Relaxed point defects in GeSi9 (C2221)

Each is one defect in a periodic cell, named by the atoms that it adds and removes. Nearby atoms may have rearranged, and its site needn't be the most stable one. Unless it was free, the lattice is the bulk crystal's, which may come from another functional.

One interstitial Ge atom (Ge7Si54, charge -1, atomic moments summing to 0.4 μB), loosely relaxed in r2SCAN+rVV10:
61
Lattice="-6.2771 -6.288 5.2489 6.2771 -6.288 5.2489 0 12.576 5.2489" pbc="T T T"
Ge -0.247 -1.574 1.665
Si 1.107 0.778 1.766
Si 1.847 -2.682 2.309
Si 1.293 -0.753 3.601
Si 0.013 3.736 3.935
Si -2.687 -4.399 4.176
Si -0.992 -0.786 4.315
Si 0.775 -5.186 4.833
Si 0.814 7.318 4.789
Si 4.405 -3.528 4.937
Si -1.835 2.684 4.978
Ge -3.742 -6.273 5.245
Ge 2.65 0.117 5.398
Si -1.803 -2.659 5.472
Si 0.769 5.155 5.661
Si 5.173 -5.437 6.08
Si -1.061 0.79 6.11
Si 3.614 -1.846 6.341
Si -2.685 4.396 6.326
Si 0.011 -3.74 6.542
Si -0.05 8.556 6.548
Si -3.58 -1.85 6.779
Si 2.677 4.423 6.787
Si 1.081 0.837 7.036
Si -0.765 -7.357 7.45
Si 5.531 -1.137 7.455
Si -0.79 5.133 7.474
Si 1.825 -2.673 7.606
Si -4.467 3.602 7.627
Ge -2.545 0.027 7.843
Ge 3.707 6.299 7.838
Ge 3.73 -6.271 7.859
Si -4.428 -3.57 8.122
Si 1.84 2.72 8.142
Si 5.506 1.068 8.244
Si -0.771 -5.162 8.278
Si -0.829 7.303 8.319
Si 1.076 -0.78 8.755
Si 2.659 -4.403 8.939
Si -3.589 1.881 8.943
Si 2.657 8.153 8.917
Si -0.003 -8.797 9.165
Si 0.022 3.757 9.209
Si 3.599 1.8 9.343
Si -2.653 -4.378 9.421
Si -1.098 -0.758 9.613
Si 5.154 5.483 9.631
Si 0.775 -5.177 10.082
Si -1.829 2.728 10.234
Ge 2.554 -0.013 10.5
Si 4.398 3.496 10.71
Si -1.818 -2.664 10.753
Si 0.787 -7.385 10.892
Si 0.784 5.203 10.914
Si -1.097 0.821 11.363
Si -2.658 4.462 11.564
Si -0.004 -3.749 11.807
Si 2.687 4.421 12.02
Si 1.079 0.8 12.238
Si 1.828 2.709 13.365
Si 1.058 -0.78 14.012

One interstitial Si atom (Ge6Si55, charge +4), loosely relaxed in r2SCAN+rVV10:
61
Lattice="-6.2771 -6.288 5.2489 6.2771 -6.288 5.2489 0 12.576 5.2489" pbc="T T T"
Si 1.06 0.778 1.737
Si 1.803 -2.692 2.362
Si 1.055 -0.808 3.499
Si 2.643 -4.396 3.708
Si -0.018 3.784 3.921
Si -2.709 -4.428 4.167
Si -1.1 -0.807 4.392
Si 0.763 -5.173 4.841
Si 0.753 7.418 4.854
Si 4.412 -3.584 4.996
Si -1.838 2.696 4.99
Ge 2.51 -0.024 5.24
Ge -3.727 -6.292 5.252
Si -1.882 -2.702 5.515
Si 0.755 5.208 5.631
Si 5.186 -5.487 6.097
Si -1.156 0.765 6.149
Si 3.606 -1.84 6.332
Si -2.641 4.478 6.375
Si -0.065 -3.763 6.561
Si -0.017 8.849 6.561
Si -3.639 -1.895 6.812
Si 2.629 4.439 6.817
Si 1.054 0.841 6.952
Si 5.495 -1.073 7.448
Si -0.807 -7.391 7.461
Si 1.8 -2.712 7.54
Si -0.704 5.239 7.5
Si -4.464 3.621 7.683
Ge 3.773 -6.39 7.826
Ge -2.619 -0.031 7.876
Ge 3.668 6.305 7.881
Si -4.493 -3.616 8.124
Si 1.776 2.703 8.147
Si -0.844 -5.189 8.265
Si 5.504 1.093 8.312
Si -0.801 7.444 8.297
Si 1.007 -0.801 8.804
Si 2.689 -4.492 8.869
Si -3.608 1.841 8.947
Si -0.037 -8.809 9.187
Si -0.013 3.775 9.22
Si -2.724 -4.434 9.424
Si 3.596 1.936 9.37
Si -1.179 -0.785 9.639
Si 5.142 5.505 9.602
Si 0.721 -5.228 10.042
Si -1.87 2.729 10.235
Si 1.79 -2.707 10.261
Ge 2.546 0.092 10.531
Si -1.93 -2.692 10.745
Si 4.423 3.612 10.767
Si 0.774 -7.413 10.911
Si 0.744 5.219 10.924
Si -1.142 0.812 11.373
Si -2.711 4.426 11.584
Si -0.07 -3.723 11.765
Si 2.616 4.394 12.029
Si 1.023 0.831 12.252
Si 1.8 2.708 13.4
Si 1.039 -0.759 14.01

One interstitial Si atom (Ge6Si55, charge -2), loosely relaxed in r2SCAN+rVV10:
61
Lattice="-6.2771 -6.288 5.2489 6.2771 -6.288 5.2489 0 12.576 5.2489" pbc="T T T"
Si 1.088 0.82 1.793
Si 1.827 -2.703 2.354
Si 1.089 -0.803 3.502
Si 0.018 3.735 3.954
Si -2.646 -4.407 4.169
Si -1.091 -0.78 4.353
Si 0.773 -5.219 4.831
Si 0.787 7.352 4.829
Si 4.45 -3.648 4.973
Si -1.836 2.697 4.966
Ge 2.566 -0.042 5.254
Ge -3.594 -6.173 5.434
Si -1.815 -2.686 5.492
Si 0.782 5.165 5.67
Si 5.227 -5.557 6.079
Si -1.095 0.798 6.093
Si 3.592 -1.937 6.321
Si -2.674 4.412 6.316
Si 0.017 8.791 6.542
Si -0.019 -3.791 6.551
Si -3.6 -1.889 6.782
Si 2.685 4.376 6.773
Si 1.076 0.761 6.991
Si -0.75 -7.466 7.457
Si 5.486 -1.185 7.463
Si -0.774 5.17 7.454
Si 1.801 -2.726 7.621
Si -4.482 3.602 7.55
Ge 3.74 -6.295 7.826
Ge -2.571 -0.002 7.808
Ge 3.722 6.259 7.86
Si 1.828 2.667 8.122
Si -0.793 -5.258 8.236
Si -4.428 -3.587 8.155
Si 5.454 0.982 8.314
Si -0.77 7.368 8.275
Si 1.04 -0.827 8.765
Si 2.674 -4.453 8.937
Si -3.627 1.851 8.889
Si -4.962 5.484 8.896
Si 2.658 8.136 8.935
Si 0.021 -8.886 9.177
Si -0.013 3.733 9.173
Si -2.664 -4.495 9.37
Si 3.586 1.836 9.432
Si 5.306 5.413 9.519
Si -1.153 -0.839 9.615
Si 0.796 -5.284 10.042
Si -1.875 2.7 10.193
Ge 2.519 -0.034 10.499
Si -1.834 -2.782 10.731
Si 4.476 3.58 10.719
Si 0.769 -7.457 10.903
Si 0.787 5.15 10.895
Si -1.108 0.761 11.333
Si -2.658 4.4 11.58
Si -0.037 -4.029 11.817
Si 2.699 4.387 12.03
Si -0.286 -1.654 12.252
Si 1.078 0.675 12.283
Si 1.843 2.646 13.35

One interstitial Si atom (Ge6Si55, charge +1, atomic moments summing to 0.4 μB), loosely relaxed in r2SCAN+rVV10:
61
Lattice="-6.2771 -6.288 5.2489 6.2771 -6.288 5.2489 0 12.576 5.2489" pbc="T T T"
Si 1.955 -2.747 2.401
Si 1.146 -0.767 3.492
Si 2.738 -4.468 3.755
Si 0.015 3.776 3.909
Si -2.661 -4.405 4.192
Si -1.034 -0.76 4.349
Si 0.858 7.341 4.778
Si 0.804 -5.187 4.853
Si 4.497 -3.528 4.962
Si -1.803 2.721 4.973
Si -3.717 -6.245 5.242
Ge 2.633 0.043 5.235
Si -1.788 -2.664 5.492
Si 0.799 5.175 5.633
Si 5.22 -5.443 6.109
Si -1.025 0.83 6.102
Ge 0.316 11.09 6.216
Si 3.639 -1.835 6.31
Si -2.648 4.433 6.327
Si 0.047 -3.72 6.542
Si 0.075 8.62 6.572
Si 2.709 -8.119 6.808
Si -3.552 -1.806 6.776
Si 2.703 4.41 6.75
Si -5.113 -5.391 6.99
Si 1.144 0.82 6.967
Si -0.731 -7.351 7.443
Si 5.542 -1.079 7.433
Si -0.74 5.172 7.452
Si 1.875 -2.672 7.59
Si -4.427 3.639 7.622
Ge -2.503 0.056 7.841
Ge 3.697 6.327 7.753
Ge 3.772 -6.257 7.861
Si -4.382 -3.5 8.145
Si 1.888 2.714 8.124
Si 5.557 1.119 8.25
Si -0.724 -5.152 8.264
Si -0.781 7.335 8.338
Si 1.134 -0.774 8.727
Si 2.712 -4.391 8.932
Si -3.549 1.912 8.925
Si 0.048 -8.781 9.161
Si 0.06 3.765 9.175
Si -2.615 -4.383 9.391
Si 3.659 1.853 9.385
Si 5.126 5.563 9.542
Si -1.044 -0.754 9.586
Si 0.819 -5.155 10.072
Si -1.797 2.751 10.216
Ge 2.598 0.01 10.481
Si -1.777 -2.663 10.733
Si 4.432 3.58 10.758
Si 0.818 -7.354 10.886
Si 0.816 5.195 10.901
Si -1.045 0.843 11.33
Si -2.638 4.488 11.544
Si 0.049 -3.715 11.793
Si 1.12 0.841 12.205
Si 1.869 2.719 13.373
Si 1.112 -0.728 14.005

One interstitial Si atom (Ge6Si55, charge -1, atomic moments summing to 0.3 μB), loosely relaxed in r2SCAN+rVV10:
61
Lattice="-6.2771 -6.288 5.2489 6.2771 -6.288 5.2489 0 12.576 5.2489" pbc="T T T"
Si 1.084 0.795 1.781
Si 1.826 -2.712 2.357
Si 1.082 -0.816 3.505
Si 0.022 3.717 3.955
Si -2.657 -4.422 4.167
Si -1.094 -0.801 4.36
Si 0.775 -5.218 4.833
Si 0.774 7.355 4.828
Si 4.451 -3.643 4.978
Si -1.827 2.684 4.981
Ge 2.561 -0.049 5.251
Ge -3.63 -6.225 5.386
Si -1.82 -2.706 5.502
Si 0.779 5.166 5.66
Si 5.22 -5.548 6.097
Si -1.098 0.776 6.113
Si 3.596 -1.932 6.324
Si -2.66 4.421 6.305
Si 0.011 8.797 6.543
Si -0.006 -3.789 6.558
Si -3.597 -1.899 6.79
Si 2.676 4.386 6.778
Si 1.078 0.759 6.986
Si -0.746 -7.457 7.459
Si 5.489 -1.19 7.472
Si -4.462 3.591 7.528
Si -0.77 5.175 7.451
Si 1.813 -2.728 7.622
Ge 3.735 -6.302 7.839
Ge -2.567 -0.025 7.848
Ge 3.724 6.264 7.859
Si -4.432 -3.607 8.141
Si 1.822 2.669 8.118
Si -0.771 -5.251 8.257
Si 5.443 0.979 8.32
Si -0.771 7.371 8.277
Si 1.06 -0.824 8.758
Si -5.001 5.491 8.834
Si 2.687 -4.448 8.942
Si -3.63 1.844 8.901
Si 2.661 8.138 8.942
Si 0.02 -8.875 9.184
Si -0.01 3.735 9.169
Si -2.672 -4.506 9.362
Si 3.582 1.847 9.427
Si 5.28 5.442 9.535
Si -1.113 -0.848 9.641
Si 0.812 -5.275 10.055
Si -1.876 2.709 10.19
Ge 2.532 -0.027 10.488
Si -1.864 -2.802 10.737
Si 4.471 3.586 10.719
Si 0.773 -7.45 10.911
Si 0.784 5.152 10.893
Si -1.102 0.787 11.334
Si -2.659 4.398 11.591
Si -0.062 -4.015 11.819
Si 2.695 4.396 12.026
Si -0.257 -1.615 12.196
Si 1.093 0.718 12.257
Si 1.845 2.668 13.361

One interstitial Ge atom (Ge13Si108, charge +2), relaxed in r2SCAN+rVV10:
121
Lattice="12.5543 0 -5.2489 0 -12.576 -5.2489 -6.2771 6.288 -10.4978" pbc="T T T"
Si 5.195 -5.499 -20.105
Ge 3.725 -6.303 -18.367
Si 7.361 -7.082 -17.49
Si 2.681 -4.448 -17.281
Si 6.28 -2.537 -17.059
Si 5.191 -7.098 -16.625
Si 0.779 -5.188 -16.15
Si 7.067 1.133 -16.172
Si 4.452 -3.589 -16.012
Ge -3.725 -6.283 -15.747
Ge 2.553 -0.01 -15.716
Si -1.845 -2.716 -15.466
Si 4.441 3.59 -15.477
Si 7.067 -1.073 -15.377
Si 0.784 -7.389 -15.333
Si 5.174 -5.497 -14.871
Si -1.088 0.799 -14.859
Si 3.588 -1.887 -14.671
Si 0 -3.761 -14.431
Si 6.289 2.554 -14.446
Si 2.675 -8.158 -14.197
Si -3.605 -1.864 -14.19
Si 2.672 4.417 -14.194
Si -5.186 -5.487 -14
Si 7.35 -5.503 -14.02
Si 1.082 0.807 -13.988
Si 5.466 -1.016 -13.619
Si -0.783 -7.389 -13.535
Si 8.103 -8.985 -13.388
Si 1.823 -2.703 -13.373
Ge 3.718 -6.294 -13.118
Ge -2.558 0.001 -13.119
Si 8.094 -3.545 -12.988
Si -4.447 -3.587 -12.86
Si 1.822 2.708 -12.851
Si -0.782 -5.189 -12.714
Si 5.484 1.147 -12.724
Si 7.345 -7.084 -12.25
Si 1.089 -0.797 -12.238
Si -3.591 1.879 -12.052
Si 8.937 -10.678 -12.02
Si 2.67 -4.43 -12.047
Si 6.204 -2.441 -11.903
Si 0.004 -8.809 -11.813
Si -0.003 3.764 -11.806
Si -2.675 -4.421 -11.58
Si 9.895 -4.425 -11.634
Si 3.591 1.878 -11.568
Si 5.184 -7.091 -11.37
Si -1.082 -0.789 -11.382
Si 0.779 -5.19 -10.908
Si 7.067 1.157 -10.937
Si 10.737 -9.884 -10.752
Si 4.439 -3.576 -10.769
Si -1.827 2.712 -10.759
Ge 8.855 -6.359 -10.507
Ge -3.717 -6.287 -10.504
Ge 2.552 0.009 -10.497
Ge 7.764 -3.702 -10.268
Si -1.819 -2.697 -10.259
Si 4.447 -8.996 -10.229
Si 4.445 3.586 -10.226
Si 0.785 -7.39 -10.087
Si 7.042 -1.037 -10.078
Si 5.18 -5.498 -9.605
Si -1.077 0.809 -9.626
Si -2.681 -8.152 -9.42
Si 9.899 -8.196 -9.367
Si 3.597 -1.858 -9.425
Si -2.674 4.43 -9.425
Si 6.267 -10.06 -9.181
Si 0.008 -3.744 -9.203
Si 6.27 2.529 -9.176
Si 2.677 -8.157 -8.951
Si -3.578 -1.804 -9.006
Si 8.967 -1.838 -8.875
Si 1.089 0.804 -8.747
Si 7.345 -5.617 -8.637
Si -0.783 -7.412 -8.286
Si 11.788 -7.392 -8.274
Si 5.481 -1.106 -8.273
Si 8.102 -9.034 -8.125
Si 1.83 -2.7 -8.136
Si -4.443 3.603 -8.143
Ge 3.708 -6.294 -7.853
Ge -2.549 0.025 -7.88
Ge 10.037 0.068 -7.842
Si 1.826 -9.873 -7.609
Si 1.83 2.704 -7.607
Si 5.489 -11.475 -7.454
Si -0.733 -5.204 -7.497
Si 11.776 -5.19 -7.469
Si 8.098 -3.617 -7.502
Si 5.495 1.1 -7.457
Si 1.084 -0.8 -6.99
Si 7.355 -7.196 -6.891
Si 2.668 -4.414 -6.793
Si -3.585 1.892 -6.81
Si 0 -8.82 -6.556
Si 6.246 -2.524 -6.539
Si 3.593 -10.709 -6.325
Si 9.908 -4.454 -6.291
Si 3.596 1.866 -6.325
Si 5.163 -7.101 -6.101
Si -1.099 -0.787 -6.136
Si 11.477 -0.808 -6.117
Si 0.778 -5.187 -5.655
Si 7.054 1.098 -5.654
Si 4.429 -3.59 -5.494
Si -1.823 2.718 -5.516
Ge 2.552 0.002 -5.246
Si -1.83 -2.695 -4.985
Si 0.783 -7.391 -4.839
Si 7.057 -1.099 -4.827
Si -1.08 0.813 -4.38
Si 3.595 -1.86 -4.166
Si -0.003 -3.765 -3.936
Si 1.088 0.799 -3.5
Si 5.488 -1.101 -3.026
Si 1.824 -2.698 -2.888
Si 1.088 -0.801 -1.744

One interstitial Si atom (Ge12Si109, charge +2), relaxed in r2SCAN+rVV10:
121
Lattice="12.5543 0 -5.2489 0 -12.576 -5.2489 -6.2771 6.288 -10.4978" pbc="T T T"
Si 5.183 -5.449 -20.109
Ge 3.735 -6.294 -18.357
Si 7.385 -7.095 -17.465
Si 2.674 -4.432 -17.28
Si 6.257 -2.536 -17.043
Si 5.2 -7.1 -16.614
Si 7.067 1.048 -16.178
Si 0.778 -5.198 -16.147
Si 4.443 -3.607 -15.996
Si -3.697 -6.253 -15.75
Ge 2.542 -0.036 -15.728
Si -1.828 -2.705 -15.461
Si 4.384 3.538 -15.493
Si 0.78 -7.399 -15.327
Si 7.058 -1.132 -15.314
Ge 6.774 4.837 -14.965
Si 5.191 -5.503 -14.855
Si -1.08 0.795 -14.859
Si 3.59 -1.897 -14.654
Si 0.004 -3.767 -14.427
Si 6.254 2.351 -14.384
Si 2.675 -8.16 -14.185
Si -3.594 -1.849 -14.191
Si 2.665 4.423 -14.173
Si 7.358 -5.503 -13.986
Si -5.141 -5.419 -13.985
Si 1.089 0.79 -13.989
Si -0.779 -7.386 -13.514
Si 5.485 -1.153 -13.518
Si 8.084 -8.989 -13.376
Si 1.823 -2.717 -13.363
Ge 3.723 -6.299 -13.108
Ge -2.548 0.008 -13.112
Si 8.107 -3.608 -12.843
Si -4.417 -3.53 -12.802
Si 1.821 2.69 -12.845
Si -0.771 -5.186 -12.704
Si 5.445 1.014 -12.627
Si 7.352 -7.095 -12.224
Si 1.081 -0.809 -12.23
Si 8.927 -10.697 -12.03
Si 2.677 -4.434 -12.031
Si 8.986 1.758 -11.968
Si -3.598 1.868 -12.027
Si 0.005 -8.823 -11.806
Si 6.271 -2.566 -11.794
Si -0.008 3.752 -11.796
Si -2.658 -4.433 -11.559
Si 9.88 -4.438 -11.566
Si 3.567 1.859 -11.536
Si 5.181 -7.1 -11.36
Si -1.092 -0.8 -11.364
Si 0.786 -5.194 -10.897
Si 7.047 1.068 -10.865
Si 10.714 -9.847 -10.788
Si 4.442 -3.604 -10.743
Si -1.837 2.701 -10.739
Ge -3.691 -6.289 -10.456
Ge 8.826 -6.296 -10.487
Ge 2.537 -0.019 -10.473
Si 4.447 -9.004 -10.22
Si -1.82 -2.708 -10.221
Si 4.445 3.576 -10.224
Si 0.782 -7.397 -10.081
Si 7.041 -1.139 -10.072
Si 5.187 -5.503 -9.601
Si -1.089 0.797 -9.601
Si -2.677 -8.178 -9.394
Si 9.865 -8.162 -9.406
Si 3.597 -1.884 -9.407
Si -2.681 4.444 -9.414
Si 6.27 -10.06 -9.17
Si 0.004 -3.771 -9.175
Si 6.264 2.514 -9.166
Si 8.94 -1.909 -8.956
Si 2.682 -8.153 -8.946
Si -3.601 -1.901 -8.942
Si 7.36 -5.505 -8.738
Si 1.081 0.789 -8.73
Si -0.781 -7.392 -8.28
Si 11.769 -7.413 -8.282
Si 5.484 -1.12 -8.266
Si 8.1 -9.011 -8.125
Si 1.831 -2.721 -8.125
Ge 9.906 0.038 -7.962
Si -4.389 3.487 -8.034
Ge 3.719 -6.296 -7.855
Ge -2.538 -0.053 -7.871
Si 1.824 -9.863 -7.6
Si 8.092 -3.602 -7.589
Si 1.831 2.691 -7.603
Si 5.494 -11.49 -7.451
Si -0.781 -5.193 -7.453
Si 11.774 -5.211 -7.47
Si 5.489 1.084 -7.448
Si 7.358 -7.11 -6.986
Si 1.091 -0.82 -6.985
Si 2.678 -4.43 -6.779
Si 0.004 -8.807 -6.557
Si 6.267 -2.538 -6.541
Si 3.603 -10.697 -6.326
Si 9.867 -4.488 -6.34
Si 3.599 1.862 -6.314
Si 11.362 -0.77 -6.205
Si 5.187 -7.096 -6.115
Si -1.077 -0.832 -6.119
Si 0.784 -5.19 -5.65
Si 7.047 1.095 -5.643
Si 4.442 -3.593 -5.492
Si -1.816 2.707 -5.499
Ge 2.556 -0.012 -5.246
Si -1.829 -2.724 -4.974
Si 0.783 -7.392 -4.829
Si 7.052 -1.106 -4.827
Si -1.085 0.789 -4.388
Si 3.593 -1.873 -4.152
Si -0.001 -3.77 -3.923
Si 1.085 0.842 -3.532
Si 5.488 -1.115 -3.02
Si 1.821 -2.707 -2.865
Si 1.094 -0.757 -1.766

One interstitial Ge atom (Ge13Si108, charge +3, atomic moments summing to 0.5 μB), relaxed in r2SCAN+rVV10:
121
Lattice="12.5543 0 -5.2489 0 -12.576 -5.2489 -6.2771 6.288 -10.4978" pbc="T T T"
Si 5.182 -5.484 -20.12
Ge 3.715 -6.284 -18.371
Si 7.338 -7.066 -17.477
Si 2.675 -4.415 -17.3
Si 6.266 -2.532 -17.062
Si 5.168 -7.086 -16.618
Si 0.783 -5.18 -16.165
Si 7.041 1.037 -16.171
Si 4.442 -3.588 -16.011
Ge 2.553 -0.013 -15.75
Ge -3.709 -6.21 -15.738
Si -1.823 -2.692 -15.496
Si 4.431 3.579 -15.476
Si 0.794 -7.384 -15.352
Si 7.066 -1.152 -15.31
Si 5.185 -5.485 -14.866
Si -1.067 0.808 -14.892
Si 3.585 -1.878 -14.672
Si -0.004 -3.759 -14.445
Si 6.202 2.453 -14.358
Si 2.679 -8.15 -14.193
Si -3.618 -1.896 -14.226
Si 2.668 4.431 -14.191
Si -5.211 -5.483 -13.993
Si 7.354 -5.49 -13.995
Si 1.092 0.798 -14.006
Si -0.72 -7.371 -13.509
Si 5.479 -1.142 -13.531
Si 8.102 -8.987 -13.383
Si 1.816 -2.708 -13.386
Ge -2.508 -0.074 -13.163
Ge 3.722 -6.286 -13.116
Si -4.455 -3.587 -12.853
Si 8.101 -3.6 -12.851
Si 1.822 2.698 -12.866
Si -0.791 -5.166 -12.714
Si 5.452 1.02 -12.623
Si 1.083 -0.8 -12.25
Si 7.359 -7.089 -12.24
Si -3.584 1.83 -12.135
Si 8.955 -10.7 -12.047
Si 2.673 -4.419 -12.048
Si 8.962 1.813 -11.999
Si 0.008 -8.83 -11.795
Si 6.275 -2.548 -11.801
Si -0.008 3.777 -11.825
Si -2.686 -4.425 -11.574
Si 9.874 -4.433 -11.576
Si 3.566 1.873 -11.546
Si 5.192 -7.08 -11.37
Si -1.082 -0.812 -11.366
Si 0.78 -5.182 -10.917
Si 7.055 1.075 -10.871
Si 10.726 -9.87 -10.768
Si 4.439 -3.584 -10.76
Si -1.828 2.698 -10.773
Ge -4.725 3.675 -10.731
Ge -3.725 -6.281 -10.484
Ge 8.832 -6.294 -10.496
Ge 2.534 -0.009 -10.492
Si 4.452 -8.985 -10.236
Si -1.831 -2.713 -10.23
Si 4.448 3.583 -10.227
Si 0.774 -7.378 -10.085
Si 7.056 -1.128 -10.074
Si 5.201 -5.475 -9.622
Si -1.102 0.79 -9.617
Si -2.688 -8.152 -9.417
Si 9.878 -8.155 -9.421
Si 3.594 -1.866 -9.421
Si -2.655 4.435 -9.361
Si 6.287 -10.039 -9.203
Si 0 -3.764 -9.19
Si 6.277 2.534 -9.177
Si 2.686 -8.122 -8.966
Si -3.588 -1.887 -8.934
Si 8.953 -1.875 -8.944
Si 7.372 -5.484 -8.753
Si 1.074 0.807 -8.749
Si -0.793 -7.383 -8.291
Si 11.77 -7.39 -8.288
Si 5.484 -1.106 -8.284
Si 8.105 -8.989 -8.143
Si 1.823 -2.705 -8.147
Si -4.458 3.558 -8.011
Ge 3.73 -6.273 -7.881
Ge -2.553 -0.023 -7.866
Ge 9.983 0.004 -7.885
Si 1.824 -9.833 -7.625
Si 8.111 -3.588 -7.605
Si 1.828 2.703 -7.614
Si 5.515 -11.467 -7.481
Si -0.79 -5.186 -7.469
Si 11.756 -5.184 -7.474
Si 5.504 1.097 -7.467
Si 7.368 -7.089 -7.004
Si 1.073 -0.809 -7.008
Si 2.675 -4.414 -6.804
Si -0.013 -8.805 -6.567
Si 6.285 -2.527 -6.566
Si 3.624 -10.667 -6.386
Si 9.871 -4.431 -6.316
Si 3.618 1.885 -6.345
Si 5.195 -7.082 -6.144
Si -1.084 -0.807 -6.121
Si 11.448 -0.788 -6.133
Si 0.787 -5.191 -5.676
Si 7.068 1.107 -5.668
Si 4.452 -3.583 -5.531
Si -1.837 2.715 -5.508
Ge 2.563 0.014 -5.296
Si -1.851 -2.702 -4.995
Si 7.068 -1.093 -4.854
Si 0.775 -7.385 -4.844
Si -1.102 0.804 -4.382
Si 3.637 -1.832 -4.215
Si -0.031 -3.768 -3.959
Si 1.093 0.902 -3.607
Si 1.82 -2.674 -3.007
Si 5.509 -1.085 -3.049
Si 1.055 -0.688 -1.849

One interstitial Si atom (Ge12Si109, charge +3, atomic moments summing to 0.5 μB), relaxed in r2SCAN+rVV10:
121
Lattice="12.5543 0 -5.2489 0 -12.576 -5.2489 -6.2771 6.288 -10.4978" pbc="T T T"
Si 5.191 -5.484 -20.116
Ge 3.721 -6.284 -18.373
Si 7.359 -7.086 -17.484
Si 2.68 -4.42 -17.296
Si 6.276 -2.537 -17.058
Si 5.185 -7.084 -16.626
Si 0.79 -5.185 -16.161
Si 7.053 1.097 -16.129
Si 4.445 -3.583 -16.01
Ge 2.553 -0.004 -15.752
Ge -3.716 -6.286 -15.733
Si -1.825 -2.716 -15.479
Si 4.447 3.588 -15.479
Si 0.78 -7.383 -15.334
Si 7.057 -1.115 -15.334
Si 5.192 -5.483 -14.871
Si -1.098 0.783 -14.854
Si 3.601 -1.866 -14.673
Si 0.005 -3.767 -14.437
Si 6.274 2.541 -14.424
Si 2.684 -8.141 -14.212
Si -3.584 -1.887 -14.188
Si 2.68 4.423 -14.193
Si -5.196 -5.493 -13.997
Si 7.365 -5.485 -14.006
Si 1.09 0.81 -14.007
Si -0.787 -7.386 -13.536
Si 5.489 -1.103 -13.535
Si 8.109 -8.986 -13.388
Si 1.829 -2.704 -13.399
Ge 3.721 -6.28 -13.126
Ge -2.553 -0.028 -13.11
Si -4.453 -3.596 -12.855
Si 8.104 -3.585 -12.864
Si 1.834 2.701 -12.859
Si -0.787 -5.186 -12.717
Si 5.502 1.098 -12.717
Si 7.368 -7.084 -12.252
Si 1.084 -0.808 -12.258
Si 2.678 -4.411 -12.053
Si 8.956 -10.695 -12.044
Si -3.584 1.817 -12.008
Si -0.01 -8.806 -11.81
Si 6.281 -2.523 -11.814
Si 0.015 3.742 -11.791
Si -2.679 -4.429 -11.578
Si 9.863 -4.429 -11.568
Si 3.615 1.878 -11.584
Si 5.194 -7.083 -11.396
Si -1.075 -0.806 -11.373
Si 0.792 -5.183 -10.924
Si 7.066 1.113 -10.917
Si 10.727 -9.87 -10.758
Si 4.451 -3.584 -10.774
Si -1.824 2.711 -10.75
Ge -3.725 -6.287 -10.496
Ge 8.83 -6.301 -10.502
Ge 2.556 0 -10.527
Si 4.46 -8.981 -10.242
Si -1.85 -2.697 -10.247
Si 10.686 -2.697 -10.237
Si 4.452 3.586 -10.235
Si 0.777 -7.378 -10.094
Si 7.064 -1.088 -10.106
Si 5.216 -5.48 -9.645
Si -1.095 0.791 -9.621
Si 9.87 -8.16 -9.42
Si -2.678 -8.146 -9.417
Si 3.638 -1.84 -9.445
Si -2.682 4.421 -9.414
Si 6.28 -10.042 -9.192
Si -0.032 -3.764 -9.206
Si 6.291 2.54 -9.199
Si 2.655 -8.19 -8.979
Si -3.603 -1.867 -8.95
Si 8.934 -1.852 -8.936
Si 7.373 -5.492 -8.757
Si 1.099 0.849 -8.811
Si -0.78 -7.385 -8.288
Si 11.764 -7.406 -8.286
Si 5.51 -1.077 -8.295
Si 1.825 -2.692 -8.228
Si 8.103 -8.995 -8.133
Si -4.452 3.594 -8.132
Ge 3.791 -6.383 -7.917
Ge -2.576 0.009 -7.882
Ge 9.985 0.007 -7.867
Si 1.825 -9.873 -7.599
Si 8.097 -3.592 -7.62
Si 1.819 2.72 -7.611
Si 5.492 -11.447 -7.462
Si -0.806 -5.175 -7.482
Si 5.519 1.115 -7.477
Si 11.756 -5.229 -7.409
Si 7.369 -7.088 -6.999
Si 1.053 -0.765 -6.999
Si 2.704 -4.472 -6.887
Si -3.599 1.883 -6.796
Si -0.005 -8.808 -6.564
Si 6.275 -2.502 -6.579
Si 3.626 1.903 -6.376
Si 3.594 -10.714 -6.324
Si 9.858 -4.404 -6.316
Si 5.207 -7.102 -6.111
Si -1.131 -0.787 -6.122
Si 11.443 -0.798 -6.124
Si 0.762 -5.228 -5.688
Si 7.064 1.113 -5.662
Si 4.463 -3.595 -5.523
Si 1.732 -2.698 -5.475
Si -1.83 2.714 -5.511
Ge 2.565 0.077 -5.217
Si 7.075 -1.095 -4.855
Si 0.799 -7.423 -4.815
Si -1.105 0.809 -4.367
Si 3.633 -1.844 -4.119
Si -0.049 -3.769 -3.922
Si 1.056 0.808 -3.485
Si 5.574 -1.081 -3.002
Si 1.827 -2.716 -2.783
Si 1.063 -0.774 -1.726
